Relaxed structures from a DFT study of a free-standing (001) film of 6 cation layers cut from monoclinic (P21/c) ZrO2; with 1 × (O replaced by NH) on each face per 27 Å² cell

They can include metastable forms, forms that only their symmetry keeps from distorting, and reference structures, such as a clean host or a free molecule. Many lattices were held, and may come from another functional. Learned potentials proposed many of the starting structures, and made any amorphous part.

A film (2 H, 2 N, 22 O and 12 Zr atoms), relaxed in r2SCAN+rVV10:
38
Lattice="5.1297 0 0 0 5.2336 0 0 0 31.5" pbc="T T F"
H 4.202 1.476 6.977
N 4.105 1.445 7.993
O 1.343 4.131 8.382
Zr 2.813 0.173 9.039
Zr 0.143 2.776 9.244
O 1.608 1.52 9.817
O 3.719 3.909 10.176
O 4.034 1.249 10.663
O 0.967 3.646 11.143
Zr 2.577 2.415 11.605
Zr 4.862 5.031 11.95
O 1.329 1.028 12.411
O 3.294 3.937 12.911
O 3.708 1.373 13.276
O 0.526 4.279 13.825
Zr 2.17 0.253 14.238
Zr 4.426 2.865 14.618
O 0.938 1.666 15.029
O 2.871 3.976 15.584
O 3.304 1.308 15.916
O 0.107 3.617 16.472
Zr 1.749 2.418 16.883
Zr 4.005 5.03 17.262
O 0.519 1.004 17.675
O 2.466 3.911 18.224
O 2.88 1.347 18.589
O 4.844 4.257 19.089
Zr 1.312 0.253 19.55
Zr 3.596 2.869 19.895
O 0.077 1.639 20.356
O 2.138 4.034 20.837
O 2.454 1.375 21.324
O 4.564 3.763 21.683
Zr 0.899 2.507 22.256
Zr 3.359 5.11 22.461
O 4.829 1.153 23.117
N 2.066 3.84 23.507
H 1.967 3.809 24.523

A film (2 H, 2 N, 22 O and 12 Zr atoms), relaxed in r2SCAN+rVV10:
38
Lattice="5.1297 0 0 0 5.2336 0 0 0 31.3" pbc="T T F"
H 4.209 1.448 6.999
N 4.11 1.418 8.014
O 1.351 4.104 8.398
Zr 2.818 0.148 9.06
Zr 0.15 2.753 9.263
O 1.609 1.491 9.841
O 3.725 3.883 10.194
O 4.035 1.223 10.686
O 0.975 3.623 11.158
Zr 2.578 2.384 11.629
Zr 4.864 5 11.969
O 1.324 1.005 12.44
O 3.297 3.908 12.93
O 3.705 1.343 13.302
O 0.533 4.239 13.838
Zr 2.168 0.223 14.262
Zr 4.426 2.837 14.64
O 0.925 1.621 15.065
O 2.872 3.942 15.601
O 3.297 1.274 15.945
O 0.115 3.601 16.487
Zr 1.744 2.385 16.909
Zr 4.002 4.995 17.289
O 0.496 0.996 17.729
O 2.47 3.876 18.234
O 2.873 1.309 18.621
O 4.848 4.208 19.117
Zr 1.303 0.225 19.583
Zr 3.599 2.824 19.924
O 0.061 1.579 20.443
O 2.114 3.979 20.819
O 2.457 1.314 21.366
O 4.518 3.697 21.734
Zr 0.9 2.471 22.291
Zr 3.256 4.995 22.515
N 4.859 1.031 23.306
O 2.048 3.718 23.435
H 5.071 0.905 24.301
